Relaxed structures: P63/mmc Na3As(0001) on I4/mmm Ba2ZrO4(001)

5 cells of Na3As(0001) on 6 of Ba2ZrO4(001), with [1-100] along [010]; the film is strained by +0.1% and −3.6% in the plane and +0.5% along its normal. The learned potential PET-MAD placed the film on the substrate, for up to three pairs of terminations. DFT then relaxed up to 6 Å on each side of the interface, with the rest of the substrate held and the rest of the film rigid, and the same atoms of each slab alone.

The interface (25 As, 36 Ba, 75 Na, 72 O and 18 Zr atoms), relaxed in r2SCAN+rVV10:
226
Lattice="-8.3632 0 0 -4.1816 -12.5449 0 0 0 53.76" pbc="T T F"
O -8.375 -12.541 6.616
O -4.193 -12.541 6.616
O -8.375 -8.359 6.616
O -4.193 -8.359 6.616
O -8.375 -4.177 6.616
O -4.193 -4.177 6.616
Ba -10.451 -10.452 6.734
Ba -6.269 -10.452 6.734
Ba -10.451 -6.27 6.734
Ba -6.269 -6.27 6.734
Ba -6.269 -2.088 6.734
Ba -2.087 -2.088 6.734
Zr -8.366 -12.543 8.681
Zr -4.185 -12.543 8.681
O -8.37 -10.452 8.686
O -4.188 -10.452 8.686
O -10.459 -8.366 8.684
Zr -8.366 -8.361 8.681
O -6.277 -8.366 8.684
Zr -4.185 -8.361 8.681
O -8.37 -6.27 8.686
O -4.188 -6.27 8.686
Zr -8.366 -4.179 8.681
O -6.277 -4.185 8.684
Zr -4.185 -4.179 8.681
O -2.095 -4.185 8.684
O -8.37 -2.088 8.686
O -4.188 -2.088 8.686
O -6.277 -0.003 8.684
O -2.095 -0.003 8.684
Ba -10.457 -10.454 10.689
Ba -6.276 -10.454 10.689
Ba -6.276 -6.272 10.689
Ba -2.094 -6.272 10.689
Ba -6.276 -2.09 10.689
Ba -2.094 -2.09 10.689
O -8.369 -12.537 10.831
O -4.187 -12.537 10.831
O -8.369 -8.355 10.831
O -4.187 -8.355 10.831
O -8.369 -4.173 10.831
O -4.187 -4.173 10.831
O -10.454 -10.454 13.294
O -6.272 -10.454 13.294
O -6.272 -6.272 13.294
O -2.091 -6.272 13.294
O -6.272 -2.091 13.294
O -2.091 -2.091 13.294
Ba -8.363 -8.363 13.43
Ba -4.182 -8.363 13.43
Ba -8.363 -4.182 13.43
Ba -4.182 -4.182 13.43
Ba -4.182 0 13.43
Ba 0 0 13.43
Zr -10.454 -10.454 15.412
O -8.363 -10.454 15.412
Zr -6.272 -10.454 15.412
O -4.182 -10.454 15.412
O -10.454 -8.363 15.412
O -6.272 -8.363 15.412
O -8.363 -6.272 15.412
Zr -6.272 -6.272 15.412
O -4.182 -6.272 15.412
Zr -2.091 -6.272 15.412
O -6.272 -4.182 15.412
O -2.091 -4.182 15.412
O -8.363 -2.091 15.412
Zr -6.272 -2.091 15.412
O -4.182 -2.091 15.412
Zr -2.091 -2.091 15.412
O -6.272 0 15.412
O -2.091 0 15.412
Ba -8.363 -8.363 17.395
Ba -4.182 -8.363 17.395
Ba -8.363 -4.182 17.395
Ba -4.182 -4.182 17.395
Ba -4.182 0 17.395
Ba 0 0 17.395
O -10.454 -10.454 17.531
O -6.272 -10.454 17.531
O -6.272 -6.272 17.531
O -2.091 -6.272 17.531
O -6.272 -2.091 17.531
O -2.091 -2.091 17.531
O -12.488 -12.511 20.007
O -8.296 -8.36 20.004
O -4.22 -8.375 20.001
O -8.486 -4.201 20.002
O -4.098 -4.16 20.011
O -4.225 -0.039 19.999
Ba -10.453 -10.467 20.144
Ba -6.259 -10.445 20.145
Ba -6.262 -6.303 20.137
Ba -2.1 -6.257 20.144
Ba -6.253 -2.07 20.137
Ba -2.11 -2.115 20.145
O -6.286 -4.184 21.984
Zr -12.534 -12.538 22.126
O -6.263 -12.535 22.084
O -8.355 -10.468 22.114
O -10.44 -8.382 22.079
Zr -8.35 -8.38 22.123
Zr -4.173 -8.355 22.133
O -4.161 -6.267 22.095
Zr -8.356 -4.187 22.106
O -8.384 -2.091 22.128
Zr -4.177 -0.015 22.129
O -4.174 -10.447 22.171
O -6.262 -8.358 22.177
O -8.382 -6.28 22.163
Zr -4.203 -4.186 22.154
O -4.162 -2.102 22.15
O -6.267 -0.014 22.173
O -2.099 -4.186 22.28
Ba -6.264 -10.595 24.133
Ba -10.422 -10.33 24.132
Ba -6.301 -6.293 24.105
Ba -10.413 -6.232 24.135
Ba -6.316 -2.091 24.103
Ba -2.021 -2.133 24.136
O -4.254 -12.543 24.214
O -8.421 -8.437 24.21
O -4.069 -8.26 24.197
O -8.227 -4.16 24.192
O -4.423 -4.216 24.225
O -4.091 -0.017 24.197
Na -4.088 -7.826 26.333
Na -4.126 -0.518 26.314
Na -12.255 -12.113 26.399
Na -8.079 -8.831 26.4
Na -8.06 -4.204 26.411
Na -4.73 -4.195 26.579
As -6.476 -6.672 27.692
As -6.471 -1.745 27.688
As -6.452 -11.586 27.829
As -10.633 -9.396 27.813
As -2.199 -4.216 27.773
Na -9.386 -6.734 28.093
Na -1.018 -1.694 28.074
Na -5.106 -9.197 28.447
Na -9.29 -11.775 28.488
Na -3.929 -6.194 29.146
Na -3.909 -2.203 29.126
Na -7.527 -4.212 29.2
Na -12.123 -11.715 29.316
Na -7.931 -9.26 29.314
Na -6.548 -11.879 30.743
Na -10.736 -9.087 30.733
Na -2.122 -4.207 30.725
Na -6.529 -6.749 30.756
Na -6.523 -1.682 30.754
As -12.111 -11.739 32.254
Na -9.296 -11.738 32.255
As -7.929 -9.23 32.254
Na -5.114 -9.229 32.255
Na -9.296 -6.72 32.255
As -3.748 -6.721 32.254
As -7.93 -4.212 32.254
Na -5.114 -4.211 32.255
As -3.748 -1.703 32.254
Na -0.932 -1.702 32.255
Na -6.5 -11.737 33.769
Na -10.682 -9.228 33.769
Na -6.5 -6.719 33.769
Na -2.319 -4.21 33.769
Na -6.5 -1.701 33.769
Na -12.068 -11.738 35.227
Na -7.886 -9.229 35.227
Na -3.705 -6.72 35.227
Na -7.886 -4.211 35.227
Na -3.705 -1.702 35.227
Na -9.272 -11.737 36.741
As -6.455 -11.736 36.742
As -10.636 -9.227 36.742
Na -5.09 -9.228 36.741
Na -9.272 -6.719 36.741
As -6.455 -6.718 36.742
Na -5.09 -4.21 36.741
As -2.273 -4.209 36.742
As -6.455 -1.7 36.742
Na -0.909 -1.701 36.741
Na -12.068 -11.737 38.256
Na -7.886 -9.228 38.256
Na -3.705 -6.719 38.256
Na -7.886 -4.21 38.256
Na -3.705 -1.701 38.256
Na -6.501 -11.737 39.716
Na -10.682 -9.228 39.716
Na -6.501 -6.719 39.716
Na -2.319 -4.21 39.716
Na -6.501 -1.701 39.716
As -12.111 -11.739 41.23
Na -9.296 -11.738 41.23
As -7.929 -9.23 41.23
Na -5.114 -9.229 41.23
Na -9.296 -6.72 41.23
As -3.748 -6.721 41.23
As -7.93 -4.212 41.23
Na -5.114 -4.211 41.23
As -3.748 -1.703 41.23
Na -0.932 -1.702 41.23
Na -6.504 -11.738 42.747
Na -10.686 -9.229 42.747
Na -6.504 -6.72 42.747
Na -2.323 -4.211 42.747
Na -6.504 -1.702 42.747
Na -12.063 -11.742 44.182
Na -7.881 -9.233 44.182
Na -3.699 -6.724 44.182
Na -7.881 -4.215 44.182
Na -3.699 -1.706 44.182
Na -9.252 -11.736 45.669
As -6.437 -11.737 45.742
As -10.619 -9.228 45.742
Na -5.071 -9.227 45.669
Na -9.252 -6.718 45.669
As -6.437 -6.719 45.742
Na -5.071 -4.209 45.669
As -2.256 -4.21 45.742
As -6.437 -1.701 45.742
Na -0.889 -1.7 45.669
Na -12.063 -11.733 47.187
Na -7.881 -9.224 47.187
Na -3.699 -6.715 47.187
Na -7.881 -4.206 47.187
Na -3.699 -1.697 47.187

The strained slab of P63/mmc Na3As(0001) alone (25 As and 75 Na atoms), relaxed in r2SCAN+rVV10:
100
Lattice="-8.3632 0 0 -4.1816 -12.5449 0 0 0 34.56" pbc="T T F"
Na -12.069 -11.726 6.841
Na -7.882 -9.201 6.841
Na -3.694 -6.719 6.844
Na -7.873 -4.199 6.847
Na -3.701 -1.7 6.84
As -6.427 -11.734 8.294
As -10.608 -9.225 8.292
As -6.426 -6.72 8.293
As -2.246 -4.211 8.292
As -6.426 -1.701 8.284
Na -9.241 -11.731 8.354
Na -5.055 -9.225 8.373
Na -9.233 -6.718 8.382
Na -5.062 -4.211 8.387
Na -0.874 -1.701 8.376
Na -12.041 -11.743 9.834
Na -7.858 -9.238 9.837
Na -3.675 -6.73 9.837
Na -7.867 -4.221 9.84
Na -3.679 -1.702 9.834
Na -6.488 -11.744 11.278
Na -10.665 -9.236 11.274
Na -6.48 -6.723 11.276
Na -2.303 -4.215 11.279
Na -6.485 -1.704 11.274
As -12.103 -11.743 12.787
Na -9.288 -11.742 12.787
As -7.922 -9.234 12.787
Na -5.106 -9.233 12.787
Na -9.288 -6.724 12.787
As -3.74 -6.725 12.787
As -7.922 -4.216 12.787
Na -5.106 -4.215 12.787
As -3.74 -1.707 12.787
Na -0.925 -1.706 12.787
Na -6.492 -11.742 14.301
Na -10.674 -9.233 14.301
Na -6.492 -6.724 14.301
Na -2.311 -4.215 14.301
Na -6.492 -1.706 14.301
Na -12.06 -11.742 15.759
Na -7.878 -9.233 15.759
Na -3.697 -6.724 15.759
Na -7.878 -4.215 15.759
Na -3.697 -1.706 15.759
Na -9.264 -11.741 17.273
As -6.447 -11.74 17.274
As -10.628 -9.231 17.274
Na -5.083 -9.232 17.273
Na -9.264 -6.723 17.273
As -6.447 -6.722 17.274
Na -5.083 -4.214 17.273
As -2.265 -4.213 17.274
As -6.447 -1.704 17.274
Na -0.901 -1.705 17.273
Na -12.06 -11.741 18.789
Na -7.878 -9.233 18.789
Na -3.697 -6.723 18.789
Na -7.878 -4.215 18.789
Na -3.697 -1.706 18.789
Na -6.493 -11.741 20.249
Na -10.674 -9.232 20.249
Na -6.493 -6.723 20.249
Na -2.311 -4.214 20.249
Na -6.493 -1.705 20.249
As -12.103 -11.743 21.763
Na -9.288 -11.742 21.763
As -7.922 -9.234 21.763
Na -5.106 -9.233 21.763
Na -9.288 -6.724 21.763
As -3.74 -6.725 21.763
As -7.922 -4.216 21.763
Na -5.106 -4.215 21.763
As -3.74 -1.707 21.763
Na -0.925 -1.706 21.763
Na -6.496 -11.742 23.279
Na -10.678 -9.233 23.279
Na -6.496 -6.725 23.279
Na -2.315 -4.215 23.279
Na -6.496 -1.707 23.279
Na -12.055 -11.746 24.715
Na -7.873 -9.237 24.715
Na -3.692 -6.728 24.715
Na -7.873 -4.219 24.715
Na -3.692 -1.71 24.715
Na -9.245 -11.74 26.201
Na -5.063 -9.231 26.201
Na -9.245 -6.722 26.201
Na -5.063 -4.213 26.201
Na -0.881 -1.704 26.201
As -6.429 -11.741 26.274
As -10.611 -9.232 26.274
As -6.429 -6.723 26.274
As -2.248 -4.214 26.274
As -6.429 -1.706 26.274
Na -12.055 -11.737 27.72
Na -7.873 -9.228 27.72
Na -3.692 -6.72 27.72
Na -7.873 -4.21 27.72
Na -3.692 -1.702 27.72
